Relaxed point defects in Rb2PtAs2 (Cmcm)

Each is one defect in a periodic cell, named by the atoms that it adds and removes. Nearby atoms may have rearranged, and its site needn't be the most stable one. Unless it was free, the lattice is the bulk crystal's, which may come from another functional.

One interstitial H atom (As20HPt10Rb20, charge +1), loosely relaxed in r2SCAN:
51
Lattice="3.3535 7.325 -6.2994 3.3535 -7.325 -6.2994 -13.4138 0 -6.2994" pbc="T T T"
Pt -6.961 0.057 -15.672
As -1.226 -1.567 -14.183
As -5.508 -1.46 -14.178
Rb -3.289 1.243 -14.157
As -7.912 -1.591 -14.109
Rb -6.753 3.045 -14.138
Pt -6.755 0.013 -12.576
Pt 0.017 -0.045 -12.621
Rb -3.256 4.267 -11.059
As -8.77 -6.165 -11.005
As -4.572 -5.807 -11.036
H -9.032 -4.633 -11.003
Rb -6.691 -3.035 -10.995
Rb -0.095 -3.044 -11.029
Rb 3.23 -1.452 -11.039
Rb -10.103 -1.19 -11.003
Rb -3.354 -1.18 -11.006
As 1.292 1.434 -11.041
As 5.328 1.399 -11.013
As -1.133 1.526 -11.048
As -7.941 1.553 -10.996
As -5.52 1.579 -11.035
Rb -10.051 4.348 -11.025
Rb -6.5 5.916 -11.03
Pt -6.68 0.003 -9.467
Pt 0.007 -0.027 -9.453
Pt -3.386 7.283 -9.469
Rb -0.078 -6.135 -7.931
Rb -3.32 -4.328 -7.886
Rb 3.309 -4.307 -7.893
As -7.916 -1.556 -7.927
As 1.177 -1.569 -7.852
As -12.22 -1.468 -7.855
As -5.492 -1.547 -7.894
As -1.241 -1.501 -7.864
Rb -10.025 1.235 -7.879
Rb -3.376 1.274 -7.882
Rb -0.008 2.981 -7.907
As -2.162 5.727 -7.911
As 2.145 5.748 -7.924
Rb 3.277 1.203 -7.838
Rb -6.738 3.025 -7.842
Pt 3.11 -7.266 -6.354
Pt -6.734 -0.025 -6.326
Pt -0.005 0.007 -6.285
Rb -0.042 -3.027 -4.769
Rb -3.356 -1.238 -4.771
As -5.504 1.477 -4.739
As -1.232 1.554 -4.739
As 1.189 1.57 -4.707
Pt -0.036 0.01 -3.161

One interstitial H atom (As20HPt10Rb20, charge -1), loosely relaxed in r2SCAN:
51
Lattice="3.3535 7.325 -6.2994 3.3535 -7.325 -6.2994 -13.4138 0 -6.2994" pbc="T T T"
Pt -6.772 0.094 -15.796
Rb -3.354 1.214 -14.285
Rb -6.691 3.05 -14.258
As -1.188 -1.552 -14.164
As -7.955 -1.467 -14.192
As -5.535 -1.489 -14.239
Pt -6.693 0.044 -12.625
Pt 0.057 -0.008 -12.592
Pt 6.633 0.089 -12.527
Rb -6.749 -3.056 -11.071
Rb -3.444 -1.247 -11.065
Rb -3.26 4.299 -11.053
As -8.482 -6.033 -11.02
As -4.509 -5.778 -11.027
Rb -0.048 -3.011 -11.009
Rb 3.325 -1.372 -11.004
Rb -10.063 -1.227 -11.009
H 3.814 1.206 -10.995
As -1.305 1.444 -11.027
As -7.921 1.547 -11.02
As -5.501 1.595 -11.045
As 1.136 1.576 -11.005
As 5.396 1.62 -11.006
Rb -10.044 4.36 -11.015
Rb -6.563 5.894 -11.023
Pt -6.655 0.019 -9.467
Pt 0.027 -0.002 -9.432
Pt -3.367 7.315 -9.449
Rb -3.352 -4.323 -7.868
As -7.885 -1.512 -7.9
As -5.462 -1.533 -7.892
As -1.219 -1.528 -7.853
Rb -3.349 1.244 -7.876
Rb 3.354 1.263 -7.919
Rb -6.726 3.023 -7.859
Rb 0.014 3.014 -7.861
As -2.115 5.784 -7.878
Rb 0.002 -6.035 -7.787
Rb 3.401 -4.287 -7.755
As -12.261 -1.482 -7.795
As 1.206 -1.525 -7.834
Rb -10.062 1.202 -7.769
As 2.086 5.848 -7.838
Pt -6.69 0.004 -6.304
Pt -0.017 0.023 -6.273
Rb -0.035 -2.989 -4.673
Rb -3.29 -1.202 -4.687
As -5.412 1.491 -4.708
As 1.237 1.537 -4.692
As -1.184 1.603 -4.702
Pt -0.02 0.048 -3.104

One interstitial H atom (As20HPt10Rb20, atomic moments summing to 0.5 μB), relaxed in r2SCAN:
51
Lattice="3.3535 7.325 -6.2994 3.3535 -7.325 -6.2994 -13.4138 0 -6.2994" pbc="T T T"
Pt -6.823 0.062 -15.764
As -1.231 -1.57 -14.177
As -7.94 -1.519 -14.167
As -5.523 -1.512 -14.197
Rb -3.342 1.211 -14.195
Rb -6.748 3.024 -14.213
Pt -6.721 0.025 -12.609
Pt 0.023 -0.044 -12.613
Pt 6.595 0.064 -12.564
Rb -3.26 4.276 -11.068
As -8.595 -6.111 -11.011
As -4.527 -5.784 -11.033
H -9.114 -4.631 -11.012
Rb -6.726 -3.05 -11.044
Rb -0.106 -3.045 -11.017
Rb 3.215 -1.448 -11.024
Rb -10.09 -1.181 -11.022
Rb -3.403 -1.208 -11.03
As 5.18 1.327 -11.014
As -1.223 1.484 -11.047
As 1.213 1.493 -11.035
As -7.935 1.55 -11.024
As -5.515 1.584 -11.039
Rb -10.07 4.338 -11.027
Rb -6.539 5.925 -11.036
Pt -6.686 0.002 -9.478
Pt 0.005 -0.024 -9.452
Pt -3.389 7.284 -9.462
Rb -3.342 -4.338 -7.88
As -7.917 -1.552 -7.929
As -5.492 -1.546 -7.902
As -1.25 -1.514 -7.864
Rb -10.054 1.211 -7.854
Rb 3.302 1.212 -7.913
Rb -3.37 1.265 -7.885
Rb -6.739 3.009 -7.856
Rb 0.01 2.993 -7.898
As -2.164 5.728 -7.903
As 2.122 5.809 -7.866
Rb -0.048 -6.123 -7.843
Rb 3.325 -4.311 -7.817
As 1.171 -1.555 -7.845
As -12.23 -1.499 -7.843
Pt -6.733 -0.026 -6.324
Pt -0.027 0.01 -6.282
Rb -0.019 -3.028 -4.72
Rb -3.311 -1.236 -4.734
As -5.457 1.45 -4.731
As -1.218 1.576 -4.715
As 1.201 1.551 -4.709
Pt -0.027 0.028 -3.132
